Relaxed crystal structures

NaHoP4O12 (P21/c), relaxed in r2SCAN:
{"group": "P2_1/c", "cell": {"a": 7.151, "b": 12.991, "c": 11.957, "beta": 126.04}, "sites": [["Na", "4e", 0.0615, 0.2228, 0.0617], ["Ho", "4e", 0.4636, 0.2189, 0.9766], ["P", "4e", 0.0054, 0.6035, 0.2558], ["P", "4e", 0.1117, 0.6152, 0.7368], ["P", "4e", 0.3455, 0.6291, 0.1969], ["P", "4e", 0.4336, 0.0915, 0.7017], ["O", "4e", 0.0741, 0.5123, 0.792], ["O", "4e", 0.0937, 0.6279, 0.1636], ["O", "4e", 0.1017, 0.1491, 0.8973], ["O", "4e", 0.1936, 0.6109, 0.4071], ["O", "4e", 0.2057, 0.1676, 0.2973], ["O", "4e", 0.2225, 0.689, 0.8538], ["O", "4e", 0.2906, 0.5807, 0.7049], ["O", "4e", 0.3334, 0.7125, 0.1075], ["O", "4e", 0.3474, 0.1637, 0.584], ["O", "4e", 0.3531, 0.5214, 0.1352], ["O", "4e", 0.366, 0.1114, 0.7962], ["O", "4e", 0.4758, 0.1327, 0.151]]}

MoO(PO4) (P4/n), relaxed in r2SCAN:
{"group": "P4/n", "origin": 2, "cell": {"a": 6.2, "c": 4.278}, "sites": [["Mo", "2c", 0.25, 0.25, 0.1956], ["P", "2b", 0.75, 0.25, 0.5], ["O", "2c", 0.25, 0.25, 0.8037], ["O", "8g", 0.5568, 0.3075, 0.293]]}

VO(PO4) (P4/n), relaxed in r2SCAN:
{"group": "P4/n", "origin": 2, "cell": {"a": 6.026, "c": 4.392}, "sites": [["V", "2c", 0.25, 0.25, 0.2106], ["P", "2b", 0.75, 0.25, 0.5], ["O", "2c", 0.25, 0.25, 0.8528], ["O", "8g", 0.5497, 0.299, 0.297]]}

CrO(PO4) (P4/n), relaxed in r2SCAN:
{"group": "P4/n", "origin": 2, "cell": {"a": 5.867, "c": 4.687}, "sites": [["Cr", "2c", 0.25, 0.25, 0.213], ["P", "2b", 0.75, 0.25, 0.5], ["O", "2c", 0.25, 0.25, 0.885], ["O", "8g", 0.5496, 0.3185, 0.3087]]}

TcO(PO4) (P4/n), relaxed in r2SCAN:
{"group": "P4/n", "origin": 2, "cell": {"a": 6.013, "c": 4.724}, "sites": [["Tc", "2c", 0.25, 0.25, 0.1941], ["P", "2b", 0.75, 0.25, 0.5], ["O", "2c", 0.25, 0.25, 0.85], ["O", "8g", 0.5557, 0.3227, 0.3106]]}

Sn(PO4)F (P4/n), relaxed in r2SCAN:
{"group": "P4/n", "origin": 2, "cell": {"a": 6.308, "c": 4.162}, "sites": [["Sn", "2c", 0.25, 0.25, 0.296], ["P", "2b", 0.75, 0.25, 0.5], ["F", "2c", 0.25, 0.25, 0.8014], ["O", "8g", 0.5612, 0.3122, 0.2873]]}

CrO(PO4) (P4/n), relaxed in SCAN:
{"group": "P4/n", "origin": 2, "cell": {"a": 5.857, "c": 4.589}, "sites": [["Cr", "2c", 0.25, 0.25, 0.2085], ["P", "2b", 0.75, 0.25, 0.5], ["O", "2c", 0.25, 0.25, 0.8735], ["O", "8g", 0.5498, 0.3189, 0.3052]]}

CrO(PO4) (Pnma), relaxed in r2SCAN:
{"group": "Pnma", "cell": {"a": 7.914, "b": 6.004, "c": 7.059}, "sites": [["Cr", "4c", 0.1889, 0.25, 0.2092], ["P", "4c", 0.8803, 0.25, 0.8919], ["O", "4c", 0.7325, 0.25, 0.0315], ["O", "4c", 0.0512, 0.25, -0.0069], ["O", "8d", 0.8674, 0.0485, 0.7579], ["O", "4c", 0.3684, 0.25, 0.1274]]}

CrO(PO4) (P4/n), relaxed in r2SCAN:
{"group": "P4/n", "origin": 2, "cell": {"a": 6.053, "c": 4.539}, "sites": [["Cr", "2c", 0.25, 0.25, 0.4044], ["P", "2b", 0.75, 0.25, 0.5], ["O", "2c", 0.25, 0.25, 0.7412], ["O", "8g", 0.548, 0.2885, 0.3002]]}
